Relaxed structures: I4/mmm In(101) on P4/mbm Hf3Si2(110)

12 cells of In(101) on 3 of Hf3Si2(110), with [11-1] along [1-10]; the film is strained by −0.9% and −4.7% in the plane and +4.6% along its normal. The learned potential PET-MAD placed the film on the substrate, for up to three pairs of terminations. DFT then relaxed up to 6 Å on each side of the interface, with the rest of the substrate held and the rest of the film rigid, and the same atoms of each slab alone.

The interface (Hf54In60Si36), relaxed in r2SCAN+rVV10:
150
Lattice="0 9.8803 0 -10.9331 0 0 0 0 40.32" pbc="T T F"
Si -7.289 2.47 6.616
Si -3.644 2.47 6.616
Si 0 2.47 6.616
Hf -9.113 0.759 7.714
Hf -5.468 0.759 7.714
Hf -1.824 0.759 7.714
Hf -9.114 4.182 7.713
Hf -5.469 4.182 7.713
Hf -1.825 4.182 7.713
Si -7.29 6.208 7.763
Si -3.646 6.208 7.763
Si -0.002 6.208 7.763
Si -7.288 8.614 7.759
Si -3.644 8.614 7.759
Si 0 8.614 7.759
Si -7.29 2.47 8.971
Si -3.646 2.47 8.971
Si -0.002 2.47 8.971
Hf -9.111 7.413 9.417
Hf -5.467 7.413 9.417
Hf -1.822 7.413 9.417
Hf -7.291 0.004 10.203
Hf -3.646 0.004 10.203
Hf -0.002 0.004 10.203
Hf -7.291 4.935 10.202
Hf -3.647 4.935 10.202
Hf -0.003 4.935 10.202
Hf -9.112 2.472 10.948
Hf -5.468 2.472 10.948
Hf -1.823 2.472 10.948
Si -10.932 7.411 11.445
Si -7.288 7.411 11.445
Si -3.643 7.411 11.445
Si -7.289 1.248 12.657
Si -3.644 1.248 12.657
Si 0 1.248 12.657
Si -7.289 3.692 12.657
Si -3.644 3.692 12.657
Si 0 3.692 12.657
Hf -9.111 5.699 12.657
Hf -5.467 5.699 12.657
Hf -1.822 5.699 12.657
Hf -9.111 9.122 12.657
Hf -5.467 9.122 12.657
Hf -1.822 9.122 12.657
Si -7.289 7.41 13.879
Si -3.644 7.41 13.879
Si 0 7.41 13.879
Hf -9.111 2.47 14.368
Hf -5.467 2.47 14.368
Hf -1.822 2.47 14.368
Hf -7.289 0 15.127
Hf -3.644 0 15.127
Hf 0 0 15.127
Hf -7.289 4.94 15.127
Hf -3.644 4.94 15.127
Hf 0 4.94 15.127
Hf -9.111 7.41 15.898
Hf -5.468 7.41 15.898
Hf -1.822 7.41 15.9
Si -7.289 2.47 16.364
Si -3.645 2.47 16.363
Si -0.001 2.47 16.362
Hf -9.114 0.757 17.605
Hf -5.465 0.757 17.606
Hf -1.823 0.751 17.597
Hf -9.114 4.183 17.605
Hf -5.465 4.183 17.606
Hf -1.823 4.189 17.597
Si -7.29 6.182 17.632
Si -3.644 6.187 17.632
Si -0.001 6.188 17.632
Si -7.29 8.638 17.631
Si -3.645 8.634 17.632
Si -0.001 8.633 17.633
Si -7.29 2.47 18.799
Si -3.627 2.47 18.795
Si -0.02 2.47 18.79
Hf -9.105 7.41 19.297
Hf -5.473 7.41 19.288
Hf -1.826 7.41 19.319
Hf -7.288 0.035 20.082
Hf -3.645 0.025 20.079
Hf -0.007 0.024 20.075
Hf -7.287 4.906 20.083
Hf -3.643 4.915 20.078
Hf -0.01 4.915 20.074
Hf -9.146 2.471 20.682
Hf -5.443 2.471 20.689
Hf -1.817 2.469 20.728
In -10.914 7.411 21.849
In -7.274 7.411 21.825
In -3.685 7.411 21.85
In -5.454 5.039 22.549
In -9.129 5.057 22.528
In -1.825 5.094 22.539
In -1.825 9.723 22.539
In -9.125 9.765 22.53
In -5.457 9.785 22.549
In -7.314 2.475 22.999
In -10.894 2.467 23.138
In -3.655 2.467 23.116
In -10.152 7.383 24.973
In -4.511 7.387 24.966
In -7.316 5.829 25.113
In -7.314 8.946 25.107
In -1.879 5.704 25.46
In -1.876 9.06 25.453
In -9.975 0.633 25.582
In -4.702 0.737 25.599
In -4.7 4.166 25.609
In -9.981 4.264 25.594
In -1.844 2.441 25.653
In -7.383 2.456 25.862
In -6.679 0.84 28.406
In -1.212 0.84 28.406
In -9.412 2.487 28.406
In -3.946 2.487 28.406
In -6.679 4.133 28.406
In -1.212 4.133 28.406
In -9.412 5.78 28.406
In -3.946 5.78 28.406
In -6.679 7.427 28.406
In -1.212 7.427 28.406
In -9.412 9.074 28.406
In -3.946 9.074 28.406
In -8.509 0.853 31.19
In -3.042 0.853 31.19
In -5.776 2.5 31.19
In -0.309 2.5 31.19
In -8.509 4.146 31.19
In -3.042 4.146 31.19
In -5.776 5.793 31.19
In -0.309 5.793 31.19
In -8.509 7.44 31.19
In -3.042 7.44 31.19
In -5.776 9.086 31.19
In -0.309 9.086 31.19
In -10.347 0.874 33.973
In -4.88 0.874 33.973
In -7.614 2.521 33.973
In -2.147 2.521 33.973
In -10.347 4.168 33.973
In -4.88 4.168 33.973
In -7.614 5.814 33.973
In -2.147 5.814 33.973
In -10.347 7.461 33.973
In -4.88 7.461 33.973
In -7.614 9.108 33.973
In -2.147 9.108 33.973

The strained slab of I4/mmm In(101) alone (In60), relaxed in r2SCAN+rVV10:
60
Lattice="0 9.8803 0 -10.9331 0 0 0 0 25.6" pbc="T T F"
In -8.38 0.843 7.115
In -2.916 0.848 7.113
In -5.65 2.491 7.112
In -0.181 2.493 7.117
In -8.382 4.139 7.115
In -2.915 4.14 7.114
In -5.648 5.785 7.114
In -0.183 5.786 7.115
In -8.383 7.432 7.112
In -2.914 7.434 7.117
In -5.647 9.076 7.114
In -0.182 9.081 7.117
In -10.175 0.826 9.96
In -4.713 0.83 9.958
In -7.444 2.478 9.959
In -1.977 2.475 9.958
In -10.177 4.121 9.96
In -4.71 4.122 9.957
In -7.443 5.771 9.958
In -1.977 5.769 9.961
In -10.178 7.414 9.959
In -4.709 7.415 9.96
In -7.443 9.061 9.958
In -1.978 9.066 9.961
In -6.574 0.858 12.796
In -1.107 0.858 12.796
In -9.307 2.505 12.796
In -3.84 2.505 12.796
In -6.574 4.152 12.796
In -1.107 4.152 12.796
In -9.307 5.798 12.796
In -3.84 5.798 12.796
In -6.574 7.445 12.796
In -1.107 7.445 12.796
In -9.307 9.092 12.796
In -3.84 9.092 12.796
In -8.404 0.871 15.58
In -2.937 0.871 15.58
In -5.67 2.518 15.58
In -0.204 2.518 15.58
In -8.404 4.165 15.58
In -2.937 4.165 15.58
In -5.67 5.811 15.58
In -0.204 5.811 15.58
In -8.404 7.458 15.58
In -2.937 7.458 15.58
In -5.67 9.105 15.58
In -0.204 9.105 15.58
In -10.242 0.892 18.363
In -4.775 0.892 18.363
In -7.508 2.539 18.363
In -2.042 2.539 18.363
In -10.242 4.186 18.363
In -4.775 4.186 18.363
In -7.508 5.832 18.363
In -2.042 5.832 18.363
In -10.242 7.479 18.363
In -4.775 7.479 18.363
In -7.508 9.126 18.363
In -2.042 9.126 18.363

The interface (Hf54In60Si36), relaxed in r2SCAN+rVV10:
150
Lattice="0 9.8803 0 -10.9331 0 0 0 0 40.32" pbc="T T F"
Si -7.292 6.186 6.827
Si -3.647 6.186 6.827
Si -0.003 6.186 6.827
Si -7.29 8.633 6.826
Si -3.646 8.633 6.826
Si -0.002 8.633 6.826
Hf -9.115 0.688 6.981
Hf -5.47 0.688 6.981
Hf -1.826 0.688 6.981
Hf -9.113 4.252 6.977
Hf -5.469 4.252 6.977
Hf -1.824 4.252 6.977
Si -7.291 2.47 7.955
Si -3.646 2.47 7.955
Si -0.002 2.47 7.955
Hf -9.112 7.409 8.486
Hf -5.467 7.409 8.486
Hf -1.823 7.409 8.486
Hf -7.291 0.009 9.309
Hf -3.647 0.009 9.309
Hf -0.002 0.009 9.309
Hf -7.292 4.93 9.309
Hf -3.647 4.93 9.309
Hf -0.003 4.93 9.309
Hf -9.112 2.471 10.039
Hf -5.468 2.471 10.039
Hf -1.823 2.471 10.039
Si -7.288 7.41 10.538
Si -3.643 7.41 10.538
Si 0.001 7.41 10.538
Si -7.289 1.248 11.762
Si -3.644 1.248 11.762
Si 0 1.248 11.762
Si -7.289 3.692 11.762
Si -3.644 3.692 11.762
Si 0 3.692 11.762
Hf -9.111 5.699 11.762
Hf -5.467 5.699 11.762
Hf -1.822 5.699 11.762
Hf -9.111 9.122 11.762
Hf -5.467 9.122 11.762
Hf -1.822 9.122 11.762
Si -7.289 7.41 12.984
Si -3.644 7.41 12.984
Si 0 7.41 12.984
Hf -9.111 2.47 13.474
Hf -5.467 2.47 13.474
Hf -1.822 2.47 13.474
Hf -7.289 0 14.232
Hf -3.644 0 14.232
Hf 0 0 14.232
Hf -7.289 4.94 14.232
Hf -3.644 4.94 14.232
Hf 0 4.94 14.232
Hf -9.106 7.409 14.992
Hf -5.475 7.41 14.999
Hf -1.825 7.408 14.979
Si -7.287 2.468 15.484
Si -3.651 2.47 15.49
Si 0 2.471 15.481
Hf -9.116 0.758 16.723
Hf -5.468 0.759 16.745
Hf -1.823 0.759 16.715
Hf -9.115 4.18 16.725
Hf -5.473 4.175 16.741
Hf -1.823 4.181 16.72
Si -10.921 6.17 16.691
Si -7.294 6.183 16.731
Si -3.666 6.172 16.696
Si -10.921 8.642 16.686
Si -7.293 8.635 16.728
Si -3.662 8.646 16.703
Si -10.919 2.471 17.935
Si -7.307 2.467 17.935
Si -3.65 2.464 17.953
Hf -1.817 7.403 18.26
Hf -9.17 7.412 18.418
Hf -5.443 7.407 18.432
Hf -7.321 0.009 19.193
Hf -3.509 0.027 19.204
Hf -0.085 0.015 19.152
Hf -7.341 4.924 19.201
Hf -3.568 4.905 19.172
Hf -0.069 4.923 19.183
Hf -9.073 2.444 19.907
Hf -5.55 2.469 19.885
Hf -1.783 2.491 19.891
Si -7.309 7.413 20.366
Si -3.387 7.382 20.353
Si -0.311 7.421 20.421
In -5.3 9.081 21.328
In -5.326 5.653 21.361
In -9.288 5.851 21.417
In -9.285 9.089 21.388
In -1.59 0.238 21.842
In -1.89 4.87 21.797
In -7.375 3.831 22.247
In -7.216 1.072 22.288
In -3.825 2.37 22.272
In -10.684 2.724 22.371
In -2.096 7.507 22.906
In -5.423 7.399 23.675
In -9.496 5.451 24.33
In -9.509 9.269 24.311
In -1.218 0.867 24.873
In -1.266 4.089 24.864
In -6.724 4.129 25.148
In -6.68 0.588 25.158
In -4.103 2.33 25.163
In -9.428 2.403 25.301
In -3.86 5.498 25.271
In -3.675 9.054 25.345
In -7.552 7.355 25.535
In -0.722 7.352 25.48
In -9.152 0.759 28.03
In -3.685 0.759 28.03
In -6.419 2.406 28.03
In -0.952 2.406 28.03
In -9.152 4.053 28.03
In -3.685 4.053 28.03
In -6.419 5.699 28.03
In -0.952 5.699 28.03
In -9.152 7.346 28.03
In -3.685 7.346 28.03
In -6.419 8.993 28.03
In -0.952 8.993 28.03
In -5.516 0.772 30.814
In -0.049 0.772 30.814
In -8.249 2.419 30.814
In -2.782 2.419 30.814
In -5.516 4.066 30.814
In -0.049 4.066 30.814
In -8.249 5.712 30.814
In -2.782 5.712 30.814
In -5.516 7.359 30.814
In -0.049 7.359 30.814
In -8.249 9.006 30.814
In -2.782 9.006 30.814
In -7.354 0.793 33.597
In -1.887 0.793 33.597
In -10.087 2.44 33.597
In -4.62 2.44 33.597
In -7.354 4.087 33.597
In -1.887 4.087 33.597
In -10.087 5.733 33.597
In -4.62 5.733 33.597
In -7.354 7.38 33.597
In -1.887 7.38 33.597
In -10.087 9.027 33.597
In -4.62 9.027 33.597
